Relaxed point defects in Sr4Cu2O7 (P21/c)

Each is one defect in a periodic cell, named by the atoms that it adds and removes. Nearby atoms may have rearranged, and its site needn't be the most stable one. Unless it was free, the lattice is the bulk crystal's, which may come from another functional.

One interstitial Sr atom (Cu16O56Sr33, charge +2), loosely relaxed in r2SCAN:
105
Lattice="0 10.897 0 -2.3989 5.4485 -9.8328 -13.4217 0 0.0065" pbc="T T T"
O -9.123 5.449 -9.788
O -15.74 10.905 -9.805
O -4.665 9.694 -9.654
Sr -4.316 6.253 -9.47
O -11.296 9.429 -9.463
O -4.541 14.773 -9.526
O -11.327 14.861 -9.478
Sr -4.558 12.23 -9.273
Sr -11.295 6.723 -9.223
Sr -11.311 12.152 -9.229
Cu -2.992 9.522 -8.757
Cu -9.579 9.521 -8.662
Cu -2.806 14.841 -8.691
Cu -9.637 14.893 -8.682
Sr -6.058 8.157 -8.555
O -14.676 9.316 -7.956
O -3.62 8.084 -7.85
O -7.789 9.551 -7.883
O -14.524 14.802 -7.94
O -7.873 14.803 -7.944
Sr -14.778 6.698 -7.834
Sr -14.744 12.09 -7.802
Sr -8.078 12.172 -7.8
Sr -8.237 6.385 -7.625
O -10.015 8.12 -7.609
O -10.122 13.552 -7.582
O -3.331 13.564 -7.558
O -3.562 5.413 -7.171
O -10.351 5.349 -7.081
O -10.286 10.841 -7.139
O -3.578 10.902 -7.129
Sr -12.324 3.899 -6.912
Sr -5.595 3.939 -6.896
Sr -12.317 9.386 -6.939
O -12.536 6.708 -6.79
O -12.513 12.093 -6.759
O -5.874 6.598 -6.729
O -5.806 12.276 -6.689
Sr -5.673 9.9 -6.489
Cu -10.793 6.76 -6.05
Cu -4.071 6.804 -6.114
Cu -10.753 12.198 -6.054
Cu -3.998 12.296 -6.042
Sr -2.328 4.027 -5.516
Sr -9.105 9.47 -5.48
Sr -2.347 9.464 -5.538
Sr -9.112 3.927 -5.441
O -2.334 6.819 -5.339
O -9.074 6.682 -5.241
O -9.018 12.172 -5.248
O -2.302 12.168 -5.248
O -4.599 8.244 -4.973
O -11.251 8.184 -4.943
O -11.269 13.577 -4.884
O -4.469 2.749 -4.844
O -6.784 4.137 -4.559
O -13.48 4.168 -4.56
O -13.489 9.594 -4.575
O -6.832 9.689 -4.425
Sr -13.435 6.882 -4.348
Sr -6.785 6.946 -4.311
Sr -13.441 12.335 -4.32
Sr -6.748 12.438 -4.208
Cu -5.056 4.17 -3.797
Cu -11.757 9.559 -3.771
Cu -11.766 4.097 -3.744
Cu -5.06 9.585 -3.681
O -3.299 4.339 -3.092
O -9.999 9.651 -3.06
O -10.001 4.18 -3.028
Sr -3.481 7.024 -2.98
O -3.286 9.656 -3.047
Sr -10.211 6.928 -2.9
Sr -10.197 12.385 -2.881
Sr -3.463 12.409 -2.887
O -5.551 5.568 -2.77
O -12.232 5.474 -2.685
O -12.212 10.93 -2.709
O -5.49 10.975 -2.632
O -12.391 8.176 -2.268
O -12.421 2.762 -2.21
O -5.761 8.253 -2.241
O -5.674 2.794 -2.129
Sr -1.015 4.256 -2.064
Sr -0.978 9.581 -2.117
Sr -7.763 4.24 -1.985
Sr -7.774 9.702 -1.988
O -1.189 1.418 -1.885
O -1.231 6.923 -1.899
O -7.983 6.965 -1.853
O -7.908 1.529 -1.819
Cu -12.834 1.349 -1.179
Cu -12.887 6.838 -1.168
Cu -6.157 1.381 -1.104
Cu -6.245 6.918 -1.144
Sr -4.521 4.536 -0.844
Sr -11.219 4.159 -0.576
Sr -11.157 9.557 -0.615
Sr -4.525 9.568 -0.572
O -4.382 1.265 -0.353
O -11.146 1.444 -0.35
O -11.173 6.888 -0.355
O -4.502 6.979 -0.359
O -13.269 10.724 -0.08
O -6.701 5.477 -0.006

One interstitial Cu atom (Cu17O56Sr32, charge +3), loosely relaxed in r2SCAN:
105
Lattice="0 10.897 0 -2.3989 5.4485 -9.8328 -13.4217 0 0.0065" pbc="T T T"
O -9.136 5.46 -9.811
O -15.671 5.812 -9.503
O -11.354 9.457 -9.505
O -11.364 14.907 -9.473
O -4.555 15.045 -9.5
O -4.64 9.41 -9.443
Sr -11.289 12.141 -9.266
Sr -4.64 12.182 -9.257
Sr -11.292 6.735 -9.221
Sr -4.672 6.705 -9.197
Cu -14.96 7.553 -8.915
Cu -2.922 9.533 -8.754
Cu -9.631 9.5 -8.693
Cu -9.627 14.947 -8.682
Cu -2.903 15.003 -8.609
O -14.482 9.259 -8.319
O -7.878 9.407 -7.979
O -14.56 14.695 -7.989
O -7.866 14.85 -7.98
Sr -8.072 6.674 -7.816
O -2.982 7.923 -7.809
Sr -8.077 12.107 -7.84
Sr -14.772 12.153 -7.847
O -10.097 8.133 -7.614
O -10.083 13.557 -7.627
O -3.43 13.559 -7.629
O -10.282 10.841 -7.168
O -3.55 10.774 -7.17
O -10.285 5.409 -7.135
Sr -12.276 9.374 -6.96
Sr -12.222 14.728 -6.982
Sr -5.651 3.922 -6.904
O -3.594 5.285 -6.874
Sr -14.652 5.951 -6.911
Sr -5.696 9.452 -6.918
O -12.473 6.727 -6.762
O -5.756 6.73 -6.82
O -12.534 12.088 -6.814
O -5.802 12.089 -6.818
Cu -10.737 6.785 -6.056
Cu -4.062 12.148 -6.097
Cu -10.769 12.198 -6.091
Cu -4.072 6.774 -5.974
Sr -9.076 3.993 -5.529
Sr -9.083 9.458 -5.516
Sr -2.392 9.457 -5.418
Sr -2.488 3.722 -5.309
O -9.028 6.738 -5.263
O -2.35 12.109 -5.281
O -9.068 12.161 -5.265
O -2.404 6.815 -5.062
O -4.594 8.276 -5.025
O -11.26 8.213 -4.905
O -4.621 13.482 -4.884
O -11.312 13.607 -4.945
O -13.547 4.279 -4.72
O -6.799 4.162 -4.592
O -13.504 9.64 -4.551
O -6.814 9.637 -4.557
Sr -13.45 12.279 -4.385
Sr -6.765 6.905 -4.329
Sr -6.792 12.304 -4.308
Sr -13.442 7.022 -4.213
Cu -11.835 4.149 -3.846
Cu -5.111 4.078 -3.761
Cu -5.102 9.576 -3.752
Cu -11.779 9.583 -3.725
O -10.062 4.21 -3.127
O -3.352 4.142 -3.02
O -10.036 9.671 -3.022
O -3.327 9.659 -3.043
Sr -10.21 12.41 -2.974
Sr -10.191 6.972 -2.942
Sr -3.556 6.967 -2.845
Sr -3.58 12.344 -2.84
O -12.276 5.512 -2.733
O -5.561 5.473 -2.707
O -12.256 10.942 -2.619
O -5.587 10.913 -2.647
O -12.545 2.799 -2.397
O -5.783 2.753 -2.23
O -5.747 8.208 -2.244
O -12.453 8.263 -2.205
Sr -1.1 4.278 -2.064
Sr -7.777 4.224 -2.035
Sr -7.779 9.67 -1.998
Sr -1.096 9.677 -2.021
O -1.298 1.432 -1.878
O -8.013 1.479 -1.855
O -7.976 6.926 -1.879
O -1.264 6.986 -1.861
Cu -12.968 1.444 -1.292
Cu -6.215 6.833 -1.175
Cu -12.932 6.876 -1.155
Cu -6.245 1.392 -1.147
Sr -11.142 4.314 -0.806
Sr -4.565 4.154 -0.598
Sr -11.206 9.596 -0.574
Sr -4.557 9.625 -0.574
O -4.512 1.441 -0.353
O -11.213 6.9 -0.371
O -4.497 6.895 -0.358
O -11.272 1.712 -0.344
O -6.716 5.434 -0.023
O -0.068 5.492 -0.006

One interstitial Cu atom (Cu17O56Sr32, charge +2, atomic moments summing to 0.9 μB), loosely relaxed in r2SCAN:
105
Lattice="0 10.897 0 -2.3989 5.4485 -9.8328 -13.4217 0 0.0065" pbc="T T T"
O -9.129 5.442 -9.815
O -15.74 5.402 -9.744
O -11.364 9.457 -9.507
O -11.359 14.89 -9.466
O -4.648 14.9 -9.49
O -4.633 9.377 -9.422
Sr -11.286 6.699 -9.218
Sr -4.576 6.668 -9.188
Sr -11.299 12.172 -9.242
Sr -4.685 12.215 -9.236
Cu -14.626 7.98 -8.962
Cu -9.642 9.495 -8.694
Cu -2.915 9.635 -8.749
Cu -9.631 14.942 -8.667
Cu -2.95 14.866 -8.69
O -14.477 9.676 -8.199
O -7.886 9.405 -7.976
O -14.591 14.654 -7.981
O -7.874 14.846 -7.962
O -2.832 7.989 -7.913
Sr -8.063 6.671 -7.818
Sr -8.093 12.106 -7.822
Sr -14.797 12.163 -7.817
O -10.108 8.125 -7.617
O -3.467 13.543 -7.578
O -10.098 13.567 -7.597
Sr -14.773 6.034 -7.287
O -10.29 10.853 -7.157
O -10.299 5.395 -7.131
O -3.595 10.775 -7.128
O -3.647 5.307 -6.985
Sr -12.268 3.851 -6.937
Sr -5.659 3.9 -6.899
Sr -12.284 9.416 -6.946
Sr -5.687 9.43 -6.907
O -12.527 6.671 -6.756
O -5.773 6.752 -6.808
O -12.532 12.115 -6.778
O -5.841 12.081 -6.775
Cu -10.767 6.772 -6.065
Cu -10.772 12.202 -6.062
Cu -4.085 12.153 -6.06
Cu -4.083 6.744 -5.992
Sr -9.082 3.987 -5.509
Sr -9.082 9.449 -5.52
Sr -2.371 9.464 -5.455
Sr -2.475 3.805 -5.367
O -9.043 6.736 -5.272
O -2.36 12.125 -5.252
O -9.063 12.155 -5.251
O -2.385 6.706 -5.161
O -4.535 8.247 -5
O -11.274 8.217 -4.94
O -4.616 13.514 -4.871
O -11.292 13.594 -4.895
O -13.544 4.157 -4.609
O -6.801 4.165 -4.572
O -13.502 9.644 -4.568
O -6.81 9.608 -4.558
Sr -6.767 6.904 -4.326
Sr -13.463 6.959 -4.288
Sr -13.466 12.311 -4.327
Sr -6.787 12.31 -4.302
Cu -11.823 4.117 -3.793
Cu -5.098 4.086 -3.75
Cu -11.782 9.59 -3.752
Cu -5.09 9.563 -3.756
O -10.041 4.227 -3.097
O -3.323 9.658 -3.051
O -3.337 4.157 -3.019
Sr -10.203 7.001 -2.974
O -10.028 9.665 -3.044
Sr -3.54 6.963 -2.877
Sr -10.217 12.399 -2.922
Sr -3.552 12.351 -2.841
O -12.276 5.517 -2.738
O -5.552 5.478 -2.697
O -5.574 10.91 -2.661
O -12.246 10.956 -2.653
O -12.446 8.253 -2.275
O -12.484 2.788 -2.197
O -5.759 2.752 -2.212
O -5.752 8.198 -2.248
Sr -7.755 4.215 -2.031
Sr -1.086 4.246 -2.034
Sr -7.773 9.664 -2.002
Sr -1.076 9.68 -2.005
O -7.992 6.919 -1.877
O -1.271 7.02 -1.922
O -1.279 1.447 -1.836
O -7.996 1.474 -1.848
Cu -12.961 1.364 -1.164
Cu -6.225 6.831 -1.17
Cu -12.953 6.913 -1.185
Cu -6.227 1.384 -1.141
Sr -11.103 4.445 -0.826
Sr -4.544 4.151 -0.583
Sr -11.224 9.57 -0.585
Sr -4.557 9.615 -0.581
O -11.227 6.923 -0.388
O -4.517 6.887 -0.358
O -4.49 1.425 -0.338
O -11.232 1.516 -0.269
O -6.726 5.437 -0.01
O -0.213 5.596 -0.043

O in place of one Sr atom (Cu16O57Sr31, charge -2), loosely relaxed in r2SCAN:
104
Lattice="0 10.897 0 -2.3989 5.4485 -9.8328 -13.4217 0 0.0065" pbc="T T T"
O -9.134 5.465 -9.813
O -9.127 10.883 -9.816
O -11.357 9.442 -9.492
O -4.666 9.478 -9.499
O -11.353 14.899 -9.48
O -4.646 14.898 -9.525
Sr -4.614 6.7 -9.28
Sr -4.606 12.171 -9.256
Sr -11.329 6.726 -9.225
Sr -11.337 12.155 -9.223
Cu -9.646 9.498 -8.663
Cu -2.927 9.499 -8.693
Cu -9.627 14.945 -8.676
Cu -2.921 14.952 -8.72
O -14.544 9.333 -8.199
O -14.579 14.873 -7.99
O -7.871 9.405 -7.942
O -7.871 14.861 -7.949
Sr -8.069 6.699 -7.818
Sr -14.827 6.761 -7.761
Sr -8.064 12.085 -7.81
O -3.427 8.084 -7.693
Sr -14.819 12.012 -7.722
O -10.124 8.131 -7.594
O -10.09 13.562 -7.616
O -3.398 13.588 -7.642
O -3.618 5.419 -7.207
O -3.561 10.911 -7.226
O -10.29 5.408 -7.126
O -10.344 10.834 -7.126
Sr -12.338 3.954 -6.955
Sr -5.611 3.962 -6.948
Sr -12.459 9.378 -6.901
Sr -5.469 9.391 -6.863
O -12.532 6.641 -6.806
O -5.847 6.695 -6.81
O -5.821 12.12 -6.786
O -12.534 12.172 -6.781
Cu -10.789 6.778 -6.061
Cu -4.062 6.765 -6.075
Cu -10.78 12.223 -6.063
Cu -4.035 12.238 -6.095
Sr -2.406 4.005 -5.555
Sr -9.08 3.999 -5.516
Sr -9.074 9.435 -5.528
O -9.049 12.163 -5.263
O -2.315 12.369 -5.292
O -2.422 6.495 -5.219
O -9.075 6.761 -5.243
O -14.205 9.012 -5.058
O -11.252 2.761 -4.933
O -11.397 8.161 -4.933
O -4.636 13.626 -4.939
O -4.69 8.035 -4.836
O -13.503 4.179 -4.58
O -6.81 4.194 -4.558
O -6.784 9.637 -4.592
O -13.35 10.027 -4.516
Sr -13.556 6.801 -4.36
Sr -6.779 6.881 -4.305
Sr -6.751 12.329 -4.344
Sr -13.484 12.482 -4.313
Cu -11.775 4.147 -3.775
Cu -5.075 4.115 -3.751
Cu -5.056 9.55 -3.752
Cu -11.672 9.587 -3.728
O -10.006 4.239 -3.07
O -9.924 9.593 -3.058
O -3.319 4.147 -3.03
Sr -3.499 6.997 -2.954
Sr -3.513 12.363 -2.962
Sr -10.249 6.963 -2.904
O -3.402 9.612 -2.879
Sr -10.202 12.444 -2.905
O -12.259 5.497 -2.681
O -5.529 5.486 -2.666
O -5.557 10.944 -2.708
O -12.13 10.981 -2.676
O -12.467 8.25 -2.251
O -12.447 2.786 -2.222
O -5.747 2.765 -2.23
O -5.784 8.214 -2.2
Sr -1.095 9.673 -2.168
Sr -7.764 4.231 -2.012
Sr -1.079 4.232 -2.001
Sr -7.758 9.686 -2.009
O -7.984 1.5 -1.856
O -1.257 1.497 -1.909
O -1.263 6.942 -1.885
O -8.003 6.91 -1.844
Cu -12.911 1.397 -1.163
Cu -12.929 6.87 -1.162
Cu -6.221 1.406 -1.147
Cu -6.235 6.839 -1.137
Sr -11.243 4.205 -0.616
Sr -4.528 4.171 -0.58
Sr -11.261 9.632 -0.578
Sr -4.535 9.618 -0.593
O -11.191 1.428 -0.35
O -11.199 6.905 -0.36
O -4.507 1.456 -0.344
O -4.522 6.903 -0.315
O -0.032 10.89 -0.064
O -0.041 5.477 -0.034

O in place of one Sr atom (Cu16O57Sr31, charge -1, atomic moments summing to 0.9 μB), loosely relaxed in r2SCAN:
104
Lattice="0 10.897 0 -2.3989 5.4485 -9.8328 -13.4217 0 0.0065" pbc="T T T"
O -9.134 5.452 -9.824
O -9.127 10.886 -9.822
O -11.353 9.453 -9.495
O -4.64 9.474 -9.49
O -11.359 14.905 -9.486
O -4.645 14.905 -9.492
Sr -11.316 6.708 -9.255
Sr -4.615 6.711 -9.26
Sr -11.32 12.179 -9.244
Sr -4.602 12.163 -9.239
Cu -9.622 9.491 -8.683
Cu -2.911 9.5 -8.676
Cu -9.633 14.949 -8.672
Cu -2.913 14.956 -8.689
O -14.52 9.347 -8.164
O -7.855 9.407 -7.956
O -14.57 14.863 -7.976
O -7.875 14.862 -7.946
Sr -8.064 6.69 -7.817
Sr -14.817 6.753 -7.767
Sr -8.063 12.099 -7.816
O -3.412 8.089 -7.684
Sr -14.82 12.016 -7.707
O -10.104 8.121 -7.616
O -10.104 13.569 -7.611
O -3.396 13.59 -7.623
O -3.604 5.424 -7.185
O -3.55 10.908 -7.204
O -10.29 5.408 -7.127
O -10.303 10.847 -7.142
Sr -12.334 3.946 -6.953
Sr -12.329 9.365 -7.05
Sr -5.609 3.962 -6.937
Sr -5.461 9.4 -6.854
O -12.525 6.642 -6.81
O -5.829 6.695 -6.797
O -5.809 12.122 -6.782
O -12.533 12.093 -6.744
Cu -10.79 6.781 -6.066
Cu -4.045 6.784 -6.068
Cu -10.773 12.212 -6.06
Cu -4.023 12.241 -6.085
Sr -9.082 3.995 -5.519
Sr -2.404 4.007 -5.535
Sr -9.055 9.438 -5.545
O -14.285 9.119 -5.291
O -9.047 12.177 -5.259
O -2.31 12.372 -5.279
O -2.39 6.535 -5.221
O -9.087 6.773 -5.235
O -11.423 8.197 -4.968
O -11.271 2.748 -4.935
O -4.618 2.734 -4.928
O -4.68 8.034 -4.823
O -13.5 4.196 -4.583
O -6.808 4.188 -4.559
O -6.779 9.626 -4.576
O -13.551 9.911 -4.488
Sr -13.548 6.816 -4.358
Sr -6.779 6.881 -4.307
Sr -6.747 12.331 -4.337
Sr -13.498 12.488 -4.307
Cu -11.776 4.146 -3.779
Cu -11.704 9.571 -3.753
Cu -5.076 4.117 -3.744
Cu -5.038 9.545 -3.743
O -10.012 4.23 -3.072
O -9.975 9.639 -3.08
O -3.314 4.165 -3.03
Sr -10.254 6.963 -2.905
Sr -3.514 6.988 -2.93
O -3.375 9.611 -2.872
Sr -10.227 12.427 -2.907
Sr -3.514 12.361 -2.949
O -12.262 5.502 -2.697
O -5.54 5.487 -2.663
O -5.549 10.937 -2.698
O -12.216 10.953 -2.725
O -12.49 8.247 -2.252
O -12.457 2.779 -2.233
O -5.746 2.766 -2.226
O -5.788 8.219 -2.196
Sr -7.761 4.225 -2.017
Sr -1.079 4.234 -1.995
Sr -7.755 9.687 -2.021
Sr -1.133 9.674 -1.987
O -7.987 1.487 -1.868
O -1.26 1.484 -1.888
O -1.267 6.937 -1.874
O -8.008 6.921 -1.849
Cu -12.914 1.389 -1.171
Cu -6.219 1.402 -1.151
Cu -12.933 6.866 -1.157
Cu -6.233 6.841 -1.139
Sr -11.242 4.197 -0.642
Sr -4.521 4.173 -0.586
Sr -11.27 9.619 -0.573
Sr -4.548 9.618 -0.58
O -11.186 1.416 -0.381
O -11.201 6.901 -0.368
O -4.508 1.454 -0.338
O -4.515 6.906 -0.32
O -0.017 5.471 -0.026
O -0.011 10.907 -0.026

O in place of one Sr atom (Cu16O57Sr31, charge +1, atomic moments summing to 2.7 μB), loosely relaxed in r2SCAN:
104
Lattice="0 10.897 0 -2.3989 5.4485 -9.8328 -13.4217 0 0.0065" pbc="T T T"
O -11.342 9.436 -9.507
O -4.616 9.492 -9.45
O -11.357 14.891 -9.488
O -4.651 14.906 -9.491
Sr -11.301 6.703 -9.259
Sr -4.623 6.673 -9.284
Sr -11.311 12.167 -9.245
Sr -4.6 12.194 -9.243
Cu -9.617 9.485 -8.687
Cu -9.637 14.941 -8.672
Cu -2.921 14.96 -8.681
Cu -2.888 9.524 -8.643
O -14.531 9.326 -8.141
O -7.851 9.404 -7.958
O -14.585 14.867 -7.977
O -7.872 14.852 -7.954
Sr -14.786 6.739 -7.825
Sr -8.066 6.687 -7.818
Sr -8.074 12.101 -7.814
O -3.474 8.091 -7.71
Sr -14.795 12.051 -7.749
O -10.096 8.116 -7.62
O -10.106 13.564 -7.608
O -3.4 13.599 -7.605
O -3.593 5.437 -7.21
O -10.304 10.842 -7.15
O -3.526 10.897 -7.185
O -10.295 5.403 -7.142
Sr -12.321 9.357 -7.059
Sr -12.325 3.943 -6.949
Sr -5.615 3.963 -6.933
Sr -5.514 9.407 -6.869
O -12.533 6.669 -6.795
O -5.806 6.703 -6.797
O -5.804 12.105 -6.784
O -12.54 12.092 -6.745
Cu -10.776 6.772 -6.071
Cu -4.012 6.825 -6.115
Cu -10.772 12.208 -6.066
Cu -4.059 12.233 -6.105
Sr -9.085 3.986 -5.522
Sr -2.378 4.048 -5.546
Sr -9.072 9.429 -5.544
O -2.372 6.593 -5.265
O -9.067 6.741 -5.255
O -9.049 12.159 -5.263
O -2.374 12.367 -5.287
O -11.343 8.189 -4.955
O -11.27 2.741 -4.932
O -4.582 13.61 -4.924
O -4.651 8.045 -4.848
O -13.444 9.478 -4.75
O -13.51 4.187 -4.584
O -6.777 4.16 -4.575
O -6.775 9.631 -4.578
O -1.198 10.132 -4.494
Sr -13.534 6.867 -4.37
Sr -6.78 6.862 -4.313
Sr -6.761 12.334 -4.33
Sr -13.48 12.471 -4.316
Cu -11.782 4.142 -3.783
Cu -5.069 9.531 -3.79
Cu -5.06 4.11 -3.749
Cu -11.733 9.556 -3.747
O -10.02 4.229 -3.07
O -10.011 9.66 -3.057
O -3.302 4.186 -3.046
Sr -10.237 6.935 -2.915
Sr -3.516 6.948 -2.923
O -3.418 9.633 -2.93
Sr -10.229 12.402 -2.911
Sr -3.506 12.395 -2.919
O -12.273 5.504 -2.71
O -5.541 5.472 -2.673
O -12.289 10.932 -2.749
O -5.51 10.907 -2.708
O -12.469 8.236 -2.251
O -5.73 2.746 -2.238
O -12.451 2.764 -2.247
O -5.775 8.203 -2.212
Sr -7.761 4.208 -2.014
Sr -1.059 4.218 -2.02
Sr -7.773 9.655 -2.005
Sr -1.101 9.659 -1.968
O -7.965 1.461 -1.889
O -1.266 1.507 -1.857
O -7.99 6.907 -1.859
O -1.264 6.941 -1.876
Cu -12.915 1.387 -1.173
Cu -6.208 1.38 -1.164
Cu -12.929 6.843 -1.177
Cu -6.222 6.824 -1.151
Sr -11.229 4.173 -0.649
Sr -4.535 4.162 -0.579
Sr -11.254 9.618 -0.578
Sr -4.576 9.566 -0.542
O -11.185 1.401 -0.393
O -4.492 1.42 -0.364
O -11.221 6.876 -0.36
O -4.499 6.882 -0.343
O -6.719 5.433 0.002
O -0.024 5.451 -0.009
O -6.722 10.884 -0.004
O -0.011 10.895 -0.025

O in place of one Cu atom (Cu15O57Sr32, charge +1, atomic moments summing to 1.8 μB), loosely relaxed in r2SCAN:
104
Lattice="0 10.897 0 -2.3989 5.4485 -9.8328 -13.4217 0 0.0065" pbc="T T T"
O -2.439 5.498 -9.782
O -15.812 10.902 -9.815
O -9.104 10.892 -9.827
O -11.337 9.462 -9.482
O -4.613 9.462 -9.502
O -11.358 14.905 -9.476
O -4.625 14.9 -9.492
Sr -4.584 6.786 -9.335
Sr -4.571 12.164 -9.252
Sr -11.318 6.734 -9.242
Sr -11.3 12.172 -9.23
Cu -9.615 9.495 -8.675
Cu -2.896 9.496 -8.692
Cu -9.637 14.94 -8.68
Cu -2.915 14.939 -8.711
O -14.566 9.405 -7.964
O -7.843 9.378 -7.961
O -7.875 14.846 -7.977
Sr -8.15 6.661 -7.853
O -14.626 14.941 -7.909
Sr -14.764 6.729 -7.802
Sr -14.78 12.126 -7.8
Sr -8.08 12.094 -7.816
O -10.107 8.132 -7.604
O -3.374 8.124 -7.645
O -10.102 13.577 -7.598
O -3.399 13.619 -7.59
O -10.297 5.41 -7.141
O -3.828 5.543 -7.061
O -10.284 10.855 -7.138
O -3.546 10.861 -7.144
Sr -5.677 14.672 -6.954
Sr -12.325 3.957 -6.919
O -5.886 6.58 -6.901
Sr -12.305 9.404 -6.915
Sr -5.547 9.386 -6.912
O -12.513 6.707 -6.752
O -12.526 12.136 -6.772
O -5.807 12.099 -6.774
O -4.718 6.186 -6.173
Cu -10.742 6.787 -6.063
Cu -10.76 12.227 -6.068
Cu -4.037 12.215 -6.064
Sr -9.085 4.002 -5.5
Sr -2.378 3.992 -5.495
Sr -9.061 9.447 -5.505
Sr -2.362 9.41 -5.514
O -9.005 6.729 -5.273
O -9.04 12.179 -5.26
O -2.32 12.205 -5.266
O -2.119 6.757 -5.178
O -11.277 2.732 -4.913
O -11.217 8.189 -4.893
O -4.53 8.262 -4.892
O -4.573 13.616 -4.927
O -13.505 4.187 -4.554
O -6.784 4.178 -4.582
O -13.475 9.619 -4.555
O -6.776 9.59 -4.557
Sr -13.353 6.945 -4.274
Sr -6.723 6.92 -4.276
Sr -13.45 12.347 -4.309
Sr -6.759 12.339 -4.31
Cu -5.071 4.117 -3.76
Cu -11.772 4.123 -3.746
Cu -11.757 9.587 -3.747
Cu -5.065 9.568 -3.735
O -10.006 4.213 -3.057
O -3.295 4.226 -3.08
O -10.001 9.682 -3.032
O -3.303 9.668 -3.037
Sr -10.183 6.962 -2.878
Sr -3.501 6.959 -2.934
Sr -10.219 12.403 -2.896
Sr -3.512 12.403 -2.911
O -12.216 5.494 -2.658
O -5.526 5.489 -2.68
O -12.248 10.941 -2.66
O -5.548 10.969 -2.672
O -12.433 2.776 -2.218
O -5.725 2.777 -2.234
O -12.418 8.225 -2.204
O -5.718 8.214 -2.213
Sr -7.76 4.223 -2.008
Sr -1.033 4.25 -2.038
Sr -7.758 9.676 -1.999
Sr -1.045 9.675 -2.032
O -7.967 1.504 -1.862
O -1.253 1.503 -1.881
O -7.947 6.938 -1.865
O -1.239 6.949 -1.858
Cu -6.198 1.391 -1.173
Cu -12.913 1.407 -1.148
Cu -6.187 6.846 -1.139
Cu -12.9 6.859 -1.132
Sr -11.222 4.184 -0.584
Sr -4.525 4.184 -0.591
Sr -11.233 9.646 -0.572
Sr -4.519 9.628 -0.584
O -4.488 1.449 -0.344
O -11.204 1.451 -0.327
O -11.192 6.914 -0.317
O -4.467 6.889 -0.336
O -6.73 0.007 0.002

O in place of one Cu atom (Cu15O57Sr32, charge -1), loosely relaxed in r2SCAN:
104
Lattice="0 10.897 0 -2.3989 5.4485 -9.8328 -13.4217 0 0.0065" pbc="T T T"
O -9.131 5.45 -9.825
O -2.433 5.473 -9.804
O -15.805 10.919 -9.805
O -9.113 10.902 -9.825
O -11.343 9.466 -9.479
O -4.617 9.478 -9.517
O -11.36 14.907 -9.467
O -4.623 14.863 -9.534
Sr -4.591 6.756 -9.299
Sr -4.59 12.166 -9.271
Sr -11.331 6.727 -9.231
Sr -11.303 12.173 -9.232
Cu -9.616 9.5 -8.678
Cu -2.904 9.505 -8.703
Cu -9.632 14.94 -8.677
Cu -2.918 14.921 -8.725
O -14.568 9.392 -7.972
O -7.849 9.399 -7.96
O -7.872 14.84 -7.978
Sr -8.131 6.659 -7.856
O -14.618 14.913 -7.92
Sr -14.791 12.11 -7.758
Sr -8.067 12.098 -7.813
Sr -14.847 6.689 -7.678
O -3.398 8.14 -7.676
O -10.1 8.132 -7.611
O -10.097 13.574 -7.599
O -3.398 13.587 -7.621
O -3.843 5.452 -7.16
O -10.29 5.401 -7.128
O -3.542 10.842 -7.109
O -10.289 10.855 -7.137
Sr -12.33 3.953 -6.909
O -5.935 6.558 -6.926
Sr -12.318 9.394 -6.91
Sr -5.55 9.365 -6.908
Sr -5.659 14.722 -6.925
O -12.485 6.702 -6.771
O -12.522 12.138 -6.767
O -5.805 12.104 -6.774
O -4.658 6.26 -6.231
Cu -10.73 6.787 -6.06
Cu -10.758 12.222 -6.06
Cu -4.031 12.218 -6.054
Sr -9.075 4.002 -5.497
Sr -2.395 4.143 -5.485
Sr -2.401 9.235 -5.518
Sr -9.059 9.46 -5.506
O -9 6.726 -5.258
O -9.035 12.179 -5.255
O -2.317 12.246 -5.26
O -2.018 6.708 -5.188
O -11.263 2.724 -4.908
O -11.187 8.218 -4.915
O -4.612 8.308 -4.882
O -4.594 13.608 -4.914
O -6.796 4.171 -4.559
O -13.468 9.635 -4.571
O -13.481 4.154 -4.538
O -6.815 9.643 -4.546
Sr -13.34 6.897 -4.295
Sr -6.677 6.921 -4.321
Sr -6.751 12.331 -4.286
Sr -13.476 12.351 -4.313
Cu -5.07 4.12 -3.756
Cu -11.759 9.589 -3.753
Cu -11.759 4.111 -3.737
Cu -5.077 9.621 -3.748
O -9.991 4.206 -3.052
O -3.299 4.202 -3.059
Sr -3.45 6.946 -3.114
O -3.292 9.677 -3.052
O -9.999 9.688 -3.024
Sr -10.193 6.971 -2.882
Sr -10.218 12.401 -2.884
Sr -3.517 12.397 -2.91
O -5.513 5.504 -2.687
O -12.251 10.948 -2.672
O -12.202 5.465 -2.624
O -5.541 10.975 -2.648
O -12.439 2.771 -2.199
O -5.739 2.799 -2.2
O -12.413 8.234 -2.196
O -5.722 8.222 -2.228
Sr -7.758 4.241 -2.008
Sr -1.036 4.258 -2.036
Sr -7.745 9.696 -2.009
Sr -1.051 9.664 -2.049
O -1.259 1.496 -1.87
O -7.955 6.949 -1.868
O -1.231 6.945 -1.853
O -7.986 1.525 -1.839
Cu -6.187 6.855 -1.151
Cu -12.916 1.401 -1.134
Cu -6.216 1.429 -1.125
Cu -12.894 6.863 -1.128
Sr -11.229 4.176 -0.564
Sr -4.511 4.208 -0.593
Sr -4.513 9.625 -0.621
Sr -11.238 9.651 -0.562
O -11.198 1.435 -0.329
O -4.492 1.477 -0.316
O -11.18 6.911 -0.312
O -4.485 6.905 -0.322
